Relaxed structures from a DFT study of a regular Al-O bond near the interface of amorphous Al2O3 on amorphous InGaZn4O7

They can include metastable forms and reference structures, such as a clean host or a free molecule. Learned potentials proposed many of the starting structures, and made any amorphous part.

A reaction's end (Al52Ga11H2In11O155Zn44), relaxed in r2SCAN:
275
Lattice="11 0 0 0 11 0 0 0 25.5228" pbc="T T T"
Al 3.617 1.351 0.053
Zn 3.565 4.402 0.053
Zn 0.55 1.332 0.211
O 5.524 3.917 0.179
O 8.55 7.744 0.169
Al 10.674 4.582 0.358
Zn 2.234 6.971 0.388
Zn 5.078 8.63 0.386
Ga 6.639 0.495 0.52
Zn 10.504 7.904 0.454
O 6.996 9.725 0.585
In 7.545 5.807 0.67
O 3.197 8.84 0.795
Zn 8.614 2.299 1.427
O 2.983 5.601 1.449
O 6 7.193 1.431
O 3.954 1.871 1.709
O 10.419 1.553 1.838
O 6.871 1.363 2.124
O 7.758 3.975 2.074
O 10.845 4.472 2.148
O 0.865 7.601 2.097
In 7.742 8.445 2.124
In 5.698 3.194 2.284
Zn 4.454 6.516 2.393
Zn 1.346 5.699 2.593
O 8.683 6.594 2.564
Zn 2.357 8.896 2.642
Zn 10.729 10.891 2.807
O 9.539 9.362 2.949
O 1.675 10.679 3.032
Ga 3.048 0.95 3.059
Zn 0.333 2.773 3.17
O 4.869 4.876 3.333
Zn 10.482 7.685 3.543
In 8.947 4.816 3.644
O 3.792 7.906 3.628
O 6.948 9.578 3.655
O 2.162 2.434 3.806
O 4.407 10.978 3.818
Zn 6.314 0.615 3.85
O 5.484 2.507 4.39
Zn 5.259 8.955 4.449
O 1.951 5.46 4.453
Ga 8.648 10.015 4.599
O 10.204 3.359 4.713
In 3.427 3.841 4.68
O 10.285 0.161 4.794
Zn 5.738 5.757 4.842
O 0.924 8.368 4.853
O 9.96 6.294 5.04
Zn 2.605 7.295 5.084
O 7.565 5.018 5.277
Zn 1.009 10.312 5.259
O 7.671 0.437 5.352
O 6.356 7.388 5.576
Zn 4.316 0.547 5.69
In 0.383 4.817 5.759
O 8.932 8.633 5.784
Zn 9.447 1.579 5.909
Ga 8.132 6.862 5.916
O 4.654 4.662 6.102
O 2.463 0.255 6.166
In 6.463 3.243 6.177
O 5.055 9.765 6.211
In 10.754 7.939 6.616
O 1.857 3.584 6.658
O 3.281 7.722 6.832
Zn 6.652 10.799 6.907
O 5.418 1.464 7.039
Zn 1.548 1.655 7.021
O 8.219 2.474 7.133
Zn 5.383 8.16 7.257
O 0.596 6.159 7.434
O 0.795 9.52 7.418
Zn 2.874 9.607 7.376
O 10.732 1.491 7.582
O 8.765 6.901 7.731
Zn 4.7 5.12 7.985
O 6.269 4.04 8.206
Zn 2.372 6.79 8.223
O 6.77 9.598 8.411
Zn 9.73 2.874 8.532
Ga 2.003 3.835 8.523
O 5.612 6.758 8.545
Zn 4.257 1.188 8.571
Zn 0.08 10.846 8.622
Zn 7.015 2.347 8.775
Zn 7.319 5.626 8.849
O 2.584 2.116 8.887
O 3.873 10.3 8.912
Zn 10.269 5.72 8.951
O 3.137 5.126 9.132
In 8.364 8.509 9.17
O 8.813 4.473 9.329
O 0.422 4.002 9.415
O 9.548 10.143 9.669
O 2.371 7.728 9.846
O 5.71 1.401 9.923
O 8.584 2.046 10.054
Zn 5.706 10.231 10.056
O 10.444 7.152 10.242
O 1.18 10.972 10.247
O 7.543 7.063 10.421
Zn 5.54 7.272 10.406
In 2.856 9.608 10.671
Ga 8.585 0.374 10.793
In 2.16 1.698 10.98
Ga 1.09 7.258 11.049
Ga 8.438 3.681 11.092
Zn 3.478 5.126 11.226
O 4.779 8.845 11.237
O 6.614 3.921 11.323
O 7.212 10.334 11.296
Ga 5.418 2.493 11.366
Zn 0.445 4.386 11.377
Zn 10.803 9.983 11.403
O 3.713 3.2 11.507
Zn 8.993 6.93 11.73
O 3.51 0.311 11.789
O 9.638 4.925 11.82
O 1.718 5.771 12.042
O 4.945 6.155 11.966
O 1.208 8.808 12.031
O 9.779 0.416 12.179
O 0.729 2.645 12.168
O 9.407 8.637 12.625
Zn 6.473 5.296 12.77
O 8.446 2.642 12.857
Zn 4.734 7.884 12.976
Zn 7.761 9.602 12.997
O 5.632 1.641 13.097
Ga 10.17 1.978 13.129
Al 4.146 0.524 13.392
O 8.032 6.19 13.582
Zn 0.005 8.553 13.67
Zn 9.704 5.257 13.771
O 3.008 7.547 13.892
Zn 4.291 3.253 14.04
O 6.451 8.334 14.048
Ga 7.104 2.416 14.093
Al 2.016 6.076 14.058
Zn 1.555 2.653 14.151
O 2.696 4.412 14.242
O 0.234 6.642 14.225
O 3.181 1.637 14.255
O 6.169 4.069 14.33
O 4.258 9.973 14.307
O 0.15 1.243 14.449
O 10.513 3.698 14.398
O 7.178 10.694 14.555
O 1.183 9.638 14.784
Al 7.641 7.281 14.933
Al 2.814 8.973 14.918
Al 5.836 9.714 15.247
H 5.077 7.674 15.462
Al 0.305 10.968 15.561
O 7.786 1.905 15.741
O 9.146 7.715 15.804
H 4.653 8.084 15.917
O 9.648 10.37 15.941
Al 8.09 0.186 15.957
O 4.311 5.629 16.038
O 1.815 6.017 16.025
O 4.556 3.195 16.13
Al 10.73 3.715 16.121
Al 2.937 4.377 16.149
Al 5.893 4.764 16.054
Al 0.138 6.712 16.059
O 6.763 6.405 16.169
O 1.469 3.206 16.272
O 5.325 0.107 16.573
O 10.122 5.362 16.609
O 3.039 8.558 16.593
O 6.693 8.994 16.712
O 7.388 4.149 17
Al 9.67 8.926 16.972
O 0.846 0.489 17.076
Al 4.804 1.747 17.095
O 0.279 8.178 17.117
O 9.817 2.825 17.28
Al 3.451 6.402 17.444
Al 1.578 1.945 17.549
Al 7.919 2.467 17.547
Al 8.586 5.311 17.573
O 7.749 0.198 17.74
Al 6.446 7.467 17.756
O 3.258 1.498 17.941
Al 1.856 8.668 17.874
O 3.037 4.671 17.951
Al 6.14 10.289 17.997
O 6.113 2.338 18.196
O 5.019 6.556 18.399
O 7.79 6.586 18.526
O 2.411 7.198 18.632
O 9.412 9.456 18.664
O 1.071 2.904 18.946
O 2.2 10.043 18.886
O 5.929 8.822 19.018
Al 10.178 3.073 19.142
O 9.194 4.595 19.137
O 8.744 1.956 19.192
Al 8.942 0.189 19.267
Al 3.331 0.336 19.279
O 5.098 0.142 19.354
Al 2.477 4.14 19.51
Al 5.723 3.098 19.719
O 6.44 4.698 20.046
O 3.924 3.086 20.12
O 1.121 5.284 20.079
Al 5.178 5.942 20.055
O 0.702 8.415 20.134
Al 9.972 8.532 20.055
Al 8.165 5.637 20.157
O 10.664 0.264 20.274
Al 2.011 6.952 20.339
Al 1.175 10.148 20.446
O 9.284 7.031 20.46
Al 5.018 8.656 20.547
O 3.563 5.579 20.635
O 7.744 10.795 20.562
O 2.442 0.436 20.818
Al 6.103 0.354 20.9
O 10.528 3.037 20.98
O 3.291 8.341 20.979
O 5.909 2.084 21.159
O 5.847 7.172 21.162
Al 0.555 4.375 21.449
Al 10.739 1.435 21.693
O 9.527 9.202 21.657
O 5.29 9.974 21.668
Al 4.262 2.626 21.86
O 8.371 5.556 22.028
O 2.174 3.767 22.056
O 1.819 6.641 22.146
Al 9.021 7.307 22.192
Al 8.397 10.481 22.238
O 0.945 10.07 22.374
O 9.225 1.125 22.536
Al 3.279 5.336 22.511
Al 2.346 0.323 22.605
O 3.966 1.145 22.789
O 4.706 4.085 22.821
Al 2.964 8.072 22.754
O 6.823 0.327 22.989
O 1.062 1.616 22.962
O 10.777 4.826 22.988
O 7.62 7.957 22.993
Al 5.967 7.227 23.069
O 4.207 6.832 23.151
O 10.426 7.496 23.284
O 7.544 3.384 23.402
Al 8.944 4.589 23.351
Al 10.606 9.313 23.387
Al 5.059 10.557 23.398
O 3.251 9.844 23.5
Al 7.888 1.664 23.556
Al 0.811 6.362 23.674
Al 1.645 3.268 23.791
O 8.952 9.948 23.91
Al 6.033 4.228 24.002
O 2.277 5.096 24.1
O 5.745 8.865 24.102
O 6.536 5.89 24.196
O 1.934 7.863 24.237
Al 7.689 8.884 24.561
O 3.03 2.744 24.767
Al 2.114 9.568 25.025
O 5.043 0.408 25.096
O 0.397 3.165 25.124
O 9.063 4.729 25.137
O 0.289 9.537 25.1
O 8.005 1.476 25.281
O 0.333 6.15 25.441
O 2.172 0.324 25.507

A reaction's end (Al52Ga11H2In11O155Zn44), relaxed in r2SCAN:
275
Lattice="11 0 0 0 11 0 0 0 25.5228" pbc="T T T"
Al 3.62 1.352 0.057
Zn 3.564 4.391 0.052
Zn 0.558 1.331 0.214
O 5.511 3.873 0.178
O 8.568 7.754 0.186
Al 10.69 4.58 0.354
Zn 2.257 6.966 0.372
Zn 5.09 8.634 0.394
Ga 6.647 0.501 0.526
Zn 10.523 7.901 0.454
O 7.01 9.732 0.592
In 7.571 5.816 0.677
O 3.207 8.839 0.796
Zn 8.622 2.305 1.443
O 2.993 5.6 1.445
O 6.013 7.197 1.442
O 3.948 1.87 1.716
O 10.427 1.554 1.844
O 6.873 1.366 2.135
O 7.759 3.984 2.074
O 10.855 4.471 2.144
O 0.869 7.601 2.097
In 7.749 8.451 2.132
In 5.697 3.193 2.284
Zn 4.462 6.517 2.393
Zn 1.355 5.701 2.586
O 8.695 6.598 2.575
Zn 2.36 8.894 2.636
Zn 10.725 10.893 2.812
O 9.541 9.363 2.965
O 1.674 10.675 3.044
Ga 3.047 0.948 3.064
Zn 0.335 2.778 3.173
O 4.867 4.874 3.333
Zn 10.482 7.678 3.536
O 3.793 7.905 3.628
In 8.943 4.816 3.651
O 6.95 9.582 3.663
O 2.159 2.429 3.815
O 4.405 10.977 3.827
Zn 6.312 0.618 3.86
O 5.482 2.508 4.394
Zn 5.26 8.955 4.45
O 1.95 5.461 4.451
Ga 8.648 10.015 4.612
O 10.2 3.364 4.712
In 3.424 3.84 4.678
O 10.283 0.164 4.801
Zn 5.734 5.753 4.843
O 0.923 8.37 4.851
O 9.954 6.3 5.047
Zn 2.605 7.297 5.083
Zn 1.016 10.315 5.239
O 7.56 5.015 5.282
O 7.669 0.437 5.364
O 6.351 7.386 5.575
Zn 4.309 0.537 5.701
In 0.379 4.822 5.756
O 8.921 8.638 5.807
Zn 9.437 1.578 5.916
Ga 8.126 6.861 5.92
O 4.645 4.662 6.104
O 2.455 0.249 6.175
In 6.454 3.241 6.183
O 5.059 9.762 6.214
In 10.754 7.944 6.607
O 1.844 3.582 6.656
O 3.267 7.727 6.837
Zn 6.649 10.794 6.918
O 5.41 1.46 7.047
Zn 1.534 1.653 7.017
O 8.208 2.476 7.141
Zn 5.364 8.154 7.253
O 0.585 6.163 7.433
O 0.782 9.517 7.433
Zn 2.847 9.606 7.397
O 10.719 1.493 7.586
O 8.743 6.883 7.737
Zn 4.68 5.112 7.988
O 6.25 4.035 8.214
Zn 2.359 6.792 8.227
O 6.763 9.6 8.427
Zn 9.711 2.874 8.538
Ga 1.981 3.834 8.519
O 5.59 6.754 8.539
Zn 4.243 1.186 8.575
Zn 0.056 10.848 8.622
Zn 6.996 2.342 8.782
O 2.569 2.117 8.882
Zn 7.297 5.624 8.85
Zn 10.241 5.724 8.934
O 3.858 10.3 8.924
O 3.115 5.123 9.134
In 8.36 8.5 9.165
O 8.791 4.473 9.34
O 0.395 4.007 9.4
O 9.522 10.149 9.677
O 5.693 1.391 9.932
O 2.351 7.731 9.851
O 8.563 2.044 10.065
Zn 5.694 10.221 10.066
O 10.415 7.157 10.231
O 1.169 10.973 10.241
O 7.517 7.069 10.421
Zn 5.513 7.276 10.396
In 2.843 9.608 10.686
Ga 8.556 0.372 10.809
In 2.144 1.699 10.971
Ga 1.058 7.267 11.042
Ga 8.416 3.683 11.096
Zn 3.452 5.107 11.224
O 4.76 8.839 11.248
O 6.595 3.904 11.341
O 7.176 10.352 11.332
Ga 5.404 2.474 11.381
Zn 0.394 4.4 11.36
Zn 10.787 9.998 11.389
O 3.7 3.184 11.501
Zn 8.965 6.939 11.731
O 3.474 0.311 11.819
O 9.595 4.946 11.833
O 4.927 6.135 11.94
O 1.678 5.769 12.03
O 1.174 8.815 12.028
O 0.715 2.665 12.142
O 9.768 0.424 12.179
O 9.368 8.647 12.619
Zn 6.456 5.301 12.763
O 8.45 2.655 12.877
Zn 4.724 7.835 12.978
Zn 7.719 9.578 13.013
O 5.629 1.627 13.123
Ga 10.176 1.989 13.112
Al 4.11 0.537 13.418
O 7.981 6.229 13.605
Zn 10.965 8.592 13.667
Zn 9.646 5.28 13.789
O 2.979 7.525 13.832
Al 1.974 6.064 13.999
Ga 7.105 2.429 14.106
Zn 1.565 2.7 14.132
Zn 4.305 3.266 14.055
O 6.314 8.324 14.105
O 2.728 4.434 14.206
O 0.19 6.686 14.204
O 3.184 1.671 14.29
O 6.174 4.077 14.331
O 4.201 9.987 14.343
O 0.187 1.268 14.408
O 10.545 3.75 14.379
O 7.202 10.632 14.595
O 1.19 9.637 14.786
Al 2.8 8.919 14.878
Al 7.543 7.307 14.963
Al 5.776 9.769 15.251
Al 0.341 0.007 15.533
O 7.798 1.898 15.752
O 8.999 7.849 15.829
Al 8.108 0.188 15.971
O 4.33 5.713 16.014
O 1.774 5.97 15.951
Al 0.162 6.711 16.029
O 9.695 10.431 15.952
Al 10.766 3.781 16.102
Al 2.947 4.45 16.134
Al 5.882 4.786 16.054
O 4.577 3.263 16.156
O 6.799 6.381 16.238
O 1.499 3.251 16.253
O 5.362 0.192 16.534
O 3.033 8.368 16.515
O 10.083 5.422 16.57
O 6.314 8.904 16.717
O 0.906 0.532 17.031
O 7.385 4.155 16.977
Al 9.691 8.973 16.966
Al 4.837 1.794 17.096
O 0.276 8.175 17.065
O 9.85 2.876 17.235
Al 3.501 6.505 17.414
Al 1.622 1.985 17.518
Al 7.958 2.533 17.518
Al 8.547 5.355 17.54
H 4.131 9.441 17.571
O 7.736 0.018 17.723
Al 6.452 7.473 17.817
Al 1.841 8.654 17.831
O 3.29 1.51 17.934
O 3.06 4.748 17.93
Al 6.081 10.251 18.001
O 6.162 2.332 18.202
H 4.305 9.358 18.29
O 5.01 6.636 18.459
O 7.796 6.589 18.566
O 2.408 7.22 18.625
O 9.48 9.438 18.676
O 2.128 10.058 18.836
O 1.099 2.931 18.917
O 8.785 1.907 19.088
Al 10.201 3.071 19.098
O 9.175 4.572 19.097
Al 8.935 0.146 19.245
O 6.166 8.837 19.159
Al 3.318 0.319 19.253
O 5.093 0.138 19.365
Al 2.504 4.18 19.481
Al 5.737 3.095 19.716
O 6.447 4.694 20.035
O 3.938 3.106 20.101
O 1.139 5.296 20.073
Al 5.191 5.939 20.083
Al 9.994 8.501 20.07
Al 8.186 5.619 20.156
O 0.724 8.406 20.168
O 10.664 0.264 20.281
Al 2.038 6.965 20.338
Al 1.157 10.152 20.435
O 9.336 6.988 20.476
O 3.572 5.582 20.638
Al 5.124 8.637 20.597
O 7.769 10.843 20.581
O 2.451 0.406 20.8
Al 6.112 0.359 20.887
O 10.534 3.034 20.942
O 3.364 8.335 20.971
O 5.911 2.086 21.158
O 5.885 7.129 21.215
Al 0.571 4.366 21.428
Al 10.744 1.441 21.682
O 9.512 9.186 21.653
O 5.334 9.98 21.692
Al 4.259 2.635 21.848
O 2.19 3.764 22.05
O 8.371 5.538 22.033
O 1.846 6.652 22.144
Al 9.029 7.292 22.2
Al 8.416 10.499 22.242
O 0.95 10.069 22.375
Al 3.291 5.337 22.515
Al 2.357 0.317 22.59
O 9.246 1.14 22.555
Al 2.994 8.075 22.748
O 3.97 1.148 22.774
O 4.717 4.085 22.821
O 1.075 1.619 22.939
O 6.845 0.334 23.023
O 10.793 4.813 22.972
O 7.64 7.922 23.035
Al 5.984 7.205 23.108
O 4.219 6.826 23.173
O 10.441 7.49 23.283
O 7.555 3.379 23.417
Al 8.959 4.579 23.352
Al 10.619 9.306 23.388
Al 5.08 10.567 23.407
O 3.266 9.848 23.497
Al 7.909 1.664 23.58
Al 0.829 6.361 23.666
Al 1.647 3.264 23.779
O 8.969 9.947 23.908
Al 6.037 4.208 24.015
O 2.283 5.092 24.095
O 5.761 8.863 24.114
O 6.535 5.869 24.235
O 1.951 7.867 24.231
Al 7.706 8.889 24.57
O 3.025 2.736 24.764
Al 2.125 9.568 25.02
O 5.049 0.414 25.103
O 0.4 3.158 25.116
O 9.081 4.735 25.136
O 0.301 9.533 25.101
O 8.027 1.476 25.303
O 0.351 6.147 25.436
O 2.177 0.32 25.515

A reaction's end (Al52Ga11H2In11O155Zn44), relaxed in r2SCAN:
275
Lattice="11 0 0 0 11 0 0 0 25.5228" pbc="T T T"
O 2.21 0.319 0.016
Al 3.65 1.35 0.065
Zn 3.607 4.388 0.077
Zn 0.576 1.31 0.228
O 5.557 3.893 0.18
O 8.607 7.762 0.184
Al 10.716 4.575 0.37
Zn 2.284 6.961 0.379
Zn 5.117 8.636 0.396
Ga 6.675 0.506 0.528
Zn 10.557 7.908 0.459
O 7.062 9.744 0.59
In 7.601 5.821 0.677
O 3.234 8.83 0.802
Zn 8.641 2.306 1.429
O 6.033 7.204 1.436
O 3.014 5.599 1.455
O 3.981 1.876 1.721
O 10.437 1.551 1.842
O 6.9 1.369 2.134
O 7.783 3.983 2.069
O 0.884 7.611 2.095
In 7.769 8.453 2.133
O 10.872 4.474 2.156
In 5.725 3.199 2.289
Zn 4.484 6.526 2.396
Zn 1.367 5.71 2.589
O 8.701 6.592 2.563
Zn 2.377 8.902 2.644
Zn 10.739 10.893 2.819
O 9.555 9.362 2.962
O 1.687 10.681 3.032
Ga 3.059 0.953 3.061
Zn 0.337 2.775 3.177
O 4.882 4.879 3.328
Zn 10.496 7.683 3.542
O 3.804 7.908 3.63
In 8.946 4.819 3.655
O 6.957 9.586 3.653
O 2.166 2.434 3.805
O 4.412 10.983 3.828
Zn 6.316 0.624 3.86
O 5.498 2.515 4.386
O 1.955 5.469 4.45
Zn 5.274 8.955 4.455
Ga 8.65 10.021 4.606
O 10.197 3.361 4.712
In 3.426 3.847 4.665
O 10.281 0.17 4.796
Zn 5.73 5.761 4.846
O 0.923 8.372 4.856
O 9.959 6.3 5.037
Zn 2.608 7.305 5.082
O 7.56 5.028 5.28
Zn 0.998 10.313 5.266
O 7.67 0.438 5.363
O 6.341 7.394 5.577
Zn 4.301 0.528 5.706
In 0.379 4.826 5.751
O 8.921 8.634 5.787
Zn 9.426 1.59 5.907
Ga 8.115 6.867 5.92
O 4.635 4.67 6.095
O 2.446 0.253 6.178
In 6.445 3.248 6.181
O 5.068 9.768 6.211
In 10.741 7.939 6.61
O 1.835 3.591 6.651
O 3.254 7.749 6.834
Zn 6.65 10.805 6.922
O 5.398 1.465 7.045
Zn 1.525 1.662 7.016
O 8.186 2.473 7.137
Zn 5.357 8.17 7.264
O 0.571 6.162 7.434
O 0.751 9.535 7.417
Zn 2.82 9.614 7.41
O 10.702 1.512 7.57
O 8.733 6.898 7.731
Zn 4.656 5.113 7.983
O 6.228 4.043 8.201
Zn 2.352 6.795 8.213
O 6.752 9.598 8.427
Zn 9.681 2.878 8.53
Ga 1.956 3.845 8.517
O 5.548 6.761 8.543
Zn 4.221 1.205 8.572
Zn 0.017 10.866 8.604
Zn 6.961 2.347 8.781
O 2.54 2.123 8.862
Zn 7.261 5.633 8.858
Zn 10.209 5.72 8.923
O 3.844 10.312 8.925
O 3.089 5.138 9.123
In 8.354 8.504 9.18
O 8.758 4.475 9.32
O 0.373 4.011 9.408
O 9.494 10.174 9.675
O 2.303 7.765 9.818
O 5.651 1.415 9.937
O 8.532 2.049 10.052
Zn 5.664 10.236 10.053
O 10.355 7.174 10.204
O 1.148 10.993 10.211
O 7.469 7.071 10.406
Zn 5.469 7.291 10.4
In 2.816 9.624 10.683
Ga 8.526 0.389 10.821
In 2.106 1.717 10.957
Ga 1.004 7.29 10.998
Ga 8.364 3.683 11.083
Zn 3.412 5.123 11.222
O 6.542 3.944 11.297
O 4.726 8.855 11.263
O 7.13 10.381 11.322
Ga 5.351 2.514 11.38
O 3.637 3.202 11.446
Zn 0.36 4.402 11.367
Zn 10.776 10.047 11.367
Zn 8.905 6.934 11.723
O 3.408 0.322 11.839
O 9.551 4.941 11.805
O 1.639 5.806 12.002
O 4.864 6.167 11.953
O 1.127 8.825 11.999
O 9.751 0.442 12.183
O 0.676 2.663 12.159
O 9.264 8.669 12.564
Zn 6.4 5.316 12.749
O 8.368 2.633 12.838
Zn 4.663 7.859 13.004
Zn 7.638 9.598 13.001
O 5.57 1.663 13.106
Ga 10.105 2.016 13.133
Al 4.093 0.574 13.416
O 7.933 6.258 13.571
Zn 10.845 8.599 13.601
Zn 9.572 5.274 13.755
O 2.917 7.588 13.894
Al 1.872 6.126 13.956
Ga 7.046 2.425 14.11
Zn 1.518 2.686 14.097
O 0.081 6.693 14.096
Zn 4.254 3.292 14.215
O 2.632 4.468 14.198
O 6.262 8.297 14.169
O 3.131 1.677 14.305
O 10.424 3.726 14.345
O 6.183 4.107 14.294
O 4.191 10.015 14.335
O 0.07 1.316 14.487
O 7.116 10.672 14.555
O 1.039 9.685 14.668
Al 2.673 9.081 14.785
Al 7.532 7.279 14.982
Al 5.785 9.72 15.289
Al 0.228 10.99 15.539
O 7.773 1.875 15.737
O 9.124 7.692 15.768
O 1.612 6.063 15.863
Al 10.946 6.755 15.947
O 9.6 10.352 15.948
Al 8.039 0.156 15.959
O 4.28 5.513 16.041
O 4.874 3.059 16.109
Al 10.652 3.693 16.065
Al 2.663 4.624 16.097
Al 5.905 4.654 16.07
O 1.414 3.25 16.23
O 6.757 6.319 16.216
O 10.039 5.338 16.539
O 2.792 8.904 16.53
O 5.331 0.019 16.629
O 6.78 8.957 16.707
H 3.678 8.457 16.77
O 0.873 0.472 17.024
O 7.407 4.095 17.042
H 4.664 7.732 16.965
Al 9.595 8.905 16.979
O 0.206 8.138 17.119
Al 4.899 1.694 17.15
O 9.826 2.772 17.264
Al 1.621 1.928 17.449
Al 7.944 2.428 17.562
Al 8.562 5.306 17.569
Al 3.82 6.279 17.617
O 7.75 0.185 17.759
Al 6.383 7.381 17.756
O 3.3 1.513 17.925
O 2.977 4.672 17.892
Al 1.721 8.607 18.009
Al 6.178 10.205 18.03
O 6.177 2.282 18.287
O 7.848 6.602 18.545
O 5.27 6.172 18.587
O 2.638 7.212 18.589
O 9.396 9.447 18.674
O 1.104 2.838 18.884
O 2.236 10.054 18.875
O 5.879 8.722 19.012
Al 10.218 3.045 19.111
O 9.275 4.586 19.107
O 8.789 1.937 19.214
Al 8.956 0.172 19.275
Al 3.362 0.329 19.257
O 5.125 0.089 19.357
Al 2.467 3.999 19.394
Al 5.804 3.083 19.78
O 0.766 8.424 19.924
Al 10.021 8.507 20.023
O 3.97 3.145 20.098
O 1.281 5.223 20.066
O 6.616 4.607 20.236
Al 8.284 5.607 20.169
O 10.696 0.254 20.272
Al 5.354 5.838 20.285
Al 2.235 6.857 20.331
Al 1.215 10.159 20.415
O 9.403 6.992 20.478
Al 5.053 8.623 20.586
O 7.75 10.773 20.565
O 2.479 0.461 20.805
O 3.692 5.644 20.76
Al 6.109 0.339 20.909
O 10.625 3.039 20.949
O 3.325 8.33 20.993
O 5.868 2.049 21.203
O 5.937 7.191 21.255
Al 0.669 4.356 21.453
O 9.579 9.184 21.631
Al 10.768 1.438 21.677
O 5.307 9.963 21.688
Al 4.204 2.654 21.877
O 2.277 3.705 22.093
O 8.458 5.563 22.058
O 1.852 6.628 22.139
Al 9.074 7.307 22.201
Al 8.438 10.469 22.228
O 1.013 10.008 22.325
O 9.245 1.133 22.504
Al 2.379 0.308 22.593
Al 3.35 5.35 22.574
O 3.969 1.15 22.813
O 4.76 4.095 22.839
Al 2.985 8.079 22.768
O 6.862 0.311 23.004
O 1.076 1.581 22.966
O 10.862 4.783 22.989
O 7.686 7.963 23.032
Al 6.017 7.255 23.136
O 4.244 6.865 23.214
O 10.477 7.49 23.29
O 7.598 3.384 23.404
Al 9.014 4.573 23.36
Al 10.666 9.302 23.377
Al 5.093 10.564 23.415
O 3.282 9.843 23.516
Al 7.921 1.658 23.552
Al 0.854 6.352 23.678
Al 1.67 3.252 23.814
O 9.023 9.96 23.892
Al 6.089 4.222 24.016
O 2.317 5.094 24.114
O 5.799 8.883 24.125
O 6.577 5.89 24.227
O 1.957 7.862 24.242
Al 7.761 8.911 24.578
O 3.055 2.742 24.787
Al 2.156 9.57 25.041
O 5.077 0.408 25.11
O 0.426 3.148 25.141
O 9.113 4.73 25.14
O 0.335 9.551 25.089
O 8.041 1.48 25.28
O 0.375 6.141 25.445
